Relaxed surfaces of HfZr2MnV2Ge3 (Pmmn)

Miller indices refer to the conventional cell with roughly a = 3.7 Å, b = 11.4 Å, c = 7.2 Å. A slab's termination, or an adsorbate's site, needn't be the most stable one. Unless it was free, the lattice is the bulk crystal's, which may come from another functional.

A (001) slab (12 Ge, 4 Hf, 4 Mn, 8 V and 8 Zr atoms, net moment 1 μB), relaxed in r2SCAN:
36
Lattice="3.7103 0 0 0 11.4036 0 0 0 27.4333" pbc="T T F"
Zr 0.928 6.648 7.738
Zr 0.928 10.458 7.738
Hf 0.928 2.851 7.814
Ge 2.783 0.977 8.142
Ge 2.783 4.725 8.142
Ge 2.783 8.553 8.265
V 2.783 6.581 10.047
V 2.783 10.525 10.047
V 0.928 0.962 10.088
Mn 2.783 2.851 10.133
V 0.928 4.74 10.088
Mn 0.928 8.553 10.149
Ge 0.928 2.851 11.948
Ge 0.928 6.645 11.901
Ge 0.928 10.46 11.901
Zr 2.783 0.952 12.709
Zr 2.783 4.75 12.709
Hf 2.783 8.553 12.653
Zr 0.928 6.654 14.725
Zr 0.928 10.452 14.725
Hf 0.928 2.851 14.78
Ge 2.783 0.943 15.532
Ge 2.783 4.758 15.532
Ge 2.783 8.553 15.485
Mn 2.783 2.851 17.284
V 2.783 6.664 17.345
Mn 0.928 8.553 17.3
V 2.783 10.441 17.345
V 0.928 0.879 17.387
V 0.928 4.823 17.387
Ge 0.928 2.851 19.168
Ge 0.928 6.678 19.292
Ge 0.928 10.427 19.292
Hf 2.783 8.553 19.619
Zr 2.783 0.946 19.696
Zr 2.783 4.756 19.696
